Relaxed surfaces of IrPd4Sb5 (C2/c)

Miller indices refer to the conventional cell with roughly a = 11.9 Å, b = 7.1 Å, c = 9.9 Å, beta = 104.3°. A slab's termination, or an adsorbate's site, needn't be the most stable one. Unless it was free, the lattice is the bulk crystal's, which may come from another functional.

A (010) slab (6 Ir, 24 Pd and 30 Sb atoms), relaxed in r2SCAN:
60
Lattice="9.9057 0 0 2.9779 11.6025 0 0 0 23.8234" pbc="T T F"
Sb 0.594 1.013 7.345
Sb 7.596 3.841 7.277
Sb 10.24 7.762 7.277
Sb 7.337 10.589 7.345
Sb 3.965 5.801 7.418
Pd 3.073 1.226 8.44
Pd 4.858 10.376 8.44
Pd 7.961 1.452 8.483
Pd 5.215 3.215 8.495
Pd 2.716 8.387 8.495
Pd 9.876 10.15 8.483
Pd 9.999 3.404 8.567
Ir 1.58 5.842 8.554
Ir 6.351 5.761 8.554
Pd 7.838 8.198 8.567
Sb 5.599 0.796 9.437
Sb 2.651 3.595 9.396
Sb 8.918 5.801 9.448
Sb 5.28 8.007 9.396
Sb 12.238 10.807 9.437
Sb 2.476 0 10.825
Sb 8.956 2.274 10.819
Sb 5.721 4.629 10.796
Sb 2.209 6.974 10.796
Sb 8.881 9.328 10.819
Pd 1.602 2.402 11.67
Pd 6.329 9.201 11.67
Ir 0 0 11.912
Ir 4.953 0 11.912
Pd 3.228 4.64 11.865
Pd 4.702 6.962 11.865
Pd 8.181 4.64 11.958
Pd 9.655 6.962 11.958
Pd 6.554 2.402 12.153
Pd 11.282 9.201 12.153
Sb 7.429 0 12.999
Sb 4.003 2.274 13.004
Sb 10.674 4.629 13.028
Sb 7.162 6.974 13.028
Sb 3.928 9.328 13.004
Sb 0.646 0.796 14.387
Sb 7.604 3.595 14.427
Sb 3.965 5.801 14.376
Sb 10.233 8.007 14.427
Sb 7.285 10.807 14.387
Pd 3.008 1.452 15.34
Pd 10.167 3.215 15.328
Pd 5.046 3.404 15.257
Ir 6.532 5.842 15.269
Ir 11.304 5.761 15.269
Pd 2.885 8.198 15.257
Pd 7.669 8.387 15.328
Pd 4.923 10.15 15.34
Pd 8.025 1.226 15.384
Pd 9.811 10.376 15.384
Sb 8.918 5.801 16.405
Sb 5.546 1.013 16.478
Sb 2.643 3.841 16.547
Sb 5.287 7.762 16.547
Sb 12.29 10.589 16.478

A (112) slab (6 Ir, 24 Pd and 30 Sb atoms), relaxed in r2SCAN:
60
Lattice="6.9605 0 0 -1.8518 16.5304 0 0 0 23.8276" pbc="T T F"
Sb 3.764 2.402 7.274
Sb 6.062 5.676 7.35
Sb 1.357 9.29 7.375
Sb 3.72 12.32 7.393
Sb -0.756 15.649 7.353
Pd 1.264 1.643 8.438
Pd 3.59 4.888 8.385
Pd -0.89 8.196 8.44
Pd -0.843 13.128 8.444
Pd 1.601 16.496 8.408
Pd 1.399 6.684 8.533
Ir 5.878 3.371 8.589
Pd 3.737 9.838 8.6
Pd 3.927 14.81 8.579
Ir 1.57 11.594 8.671
Sb 5.828 0.832 9.329
Sb 1.293 4.138 9.422
Sb 3.803 7.322 9.513
Sb -0.817 10.668 9.477
Sb 1.456 14.081 9.523
Sb 2.362 0.753 10.761
Sb 4.754 4.185 10.761
Sb 0.175 7.435 10.805
Sb 5.114 13.955 10.835
Sb 2.605 10.768 10.884
Pd 5.042 16.497 11.719
Pd 4.712 1.684 11.876
Pd 2.432 3.262 11.877
Pd 0.192 4.948 11.887
Ir 4.842 6.591 11.914
Pd 2.531 8.234 11.94
Ir 0.435 14.856 11.914
Pd 0.29 9.919 11.95
Pd 4.971 11.498 11.951
Pd 2.789 13.214 12.108
Sb 0.118 2.413 12.943
Sb 2.547 5.746 13.023
Sb 2.717 15.757 12.993
Sb 4.929 8.996 13.067
Sb 0.361 12.429 13.066
Sb 5.88 5.86 14.315
Sb -0.585 15.631 14.304
Sb 3.54 2.514 14.351
Sb 1.429 9.044 14.406
Sb 3.855 12.349 14.499
Ir 1.152 1.587 15.157
Pd 5.946 3.344 15.227
Ir 3.805 9.811 15.239
Pd 3.904 14.902 15.248
Pd 1.324 6.497 15.295
Pd 3.565 0.054 15.384
Pd 3.612 4.986 15.388
Pd -0.868 8.293 15.443
Pd 1.458 11.539 15.389
Pd -0.73 13.216 15.42
Sb 5.963 0.861 16.435
Sb 1.365 3.892 16.453
Sb 3.621 7.506 16.478
Sb 1.627 14.063 16.475
Sb -1.042 10.779 16.553

A (132) slab (10 Ir, 40 Pd and 50 Sb atoms), relaxed in r2SCAN:
100
Lattice="13.2691 0 0 -2.7722 15.0078 0 0 0 22.613" pbc="T T F"
Sb 6.696 1.746 7.022
Sb 3.03 12.831 7.029
Sb 2.183 3.805 7.121
Sb 6.879 6.907 7.08
Sb 2.974 7.943 7.059
Sb 7.734 10.667 7.124
Sb 10.575 0.89 7.151
Sb 11.708 4.716 7.21
Sb -0.793 13.599 7.212
Sb -1.647 9.973 7.262
Pd 9.423 6.204 7.482
Pd 8.267 13.232 7.518
Pd 7.31 4.268 7.558
Pd 5.586 12.257 7.575
Pd 13.095 0.177 7.69
Pd 2.566 1.158 7.655
Ir 4.647 3.257 7.764
Pd -1.19 7.298 7.768
Pd 0.818 9.325 7.776
Ir 3.455 10.388 7.786
Pd 4.91 7.733 8.936
Pd 3.946 14.658 8.921
Pd 2.966 5.632 8.985
Pd 7.605 8.692 9.042
Pd 8.768 1.677 9.145
Pd 11.443 2.684 9.081
Pd 9.736 10.553 9.104
Pd 1.22 13.712 9.062
Ir 0.29 4.667 9.17
Ir -0.88 11.735 9.249
Sb 4.598 1.246 9.299
Sb 0.725 2.028 9.259
Sb 9.248 4.319 9.27
Sb 5.524 5.136 9.257
Sb 5.469 10.297 9.32
Sb 6.493 14.008 9.283
Sb 0.859 7.216 9.36
Sb 10.102 7.845 9.371
Sb 10.097 13.183 9.38
Sb 1.664 11.087 9.47
Pd 2.502 1.35 11.114
Pd 13.23 0.154 11.176
Sb 10.727 1.211 11.241
Pd 4.69 3.162 11.156
Sb 2.165 4.181 11.234
Sb 11.887 4.644 11.228
Pd -1.26 7.35 11.203
Sb 7.191 1.888 11.337
Ir 9.525 6.003 11.307
Sb -1.409 10.117 11.276
Sb 3.473 13.407 11.323
Ir 8.139 13.506 11.307
Sb -0.463 13.606 11.29
Pd 7.042 4.655 11.41
Sb 7.164 7.361 11.385
Sb 3.617 7.825 11.379
Sb 8.324 10.794 11.372
Pd 5.821 11.851 11.437
Pd 1.091 8.843 11.457
Pd 3.28 10.655 11.499
Sb 4.118 0.918 13.143
Sb 8.949 4.16 13.242
Sb 6.182 13.83 13.233
Sb 0.313 1.708 13.293
Sb 4.923 4.789 13.253
Sb 9.803 7.687 13.343
Sb 1.184 10.759 13.314
Sb 9.786 13.005 13.33
Ir 6.662 0.27 13.364
Sb 0.258 6.869 13.356
Ir 5.492 7.338 13.443
Sb 5.057 9.977 13.354
Pd 9.315 1.452 13.509
Pd 7.608 9.321 13.532
Pd 10.283 10.328 13.468
Pd 11.446 3.313 13.571
Pd 2.815 6.373 13.628
Pd 1.789 13.301 13.552
Pd 0.872 4.272 13.677
Pd -0.936 12.355 13.692
Ir 2.327 1.617 14.827
Pd 4.964 2.681 14.837
Pd 6.971 4.707 14.845
Ir 1.135 8.748 14.849
Pd 5.956 11.828 14.923
Pd 3.215 10.848 14.958
Pd -2.577 14.756 15.038
Pd 9.627 5.801 15.131
Pd 11.741 7.737 15.055
Pd 8.012 13.781 15.095
Sb 7.429 2.032 15.351
Sb 7.343 7.289 15.403
Sb 3.803 13.414 15.401
Sb 11.317 1.338 15.489
Sb 12.172 5.099 15.533
Sb 3.599 8.201 15.492
Sb 8.476 11.115 15.462
Sb 2.808 4.062 15.554
Sb -0.914 10.259 15.591
Sb -0.02 14.182 15.584
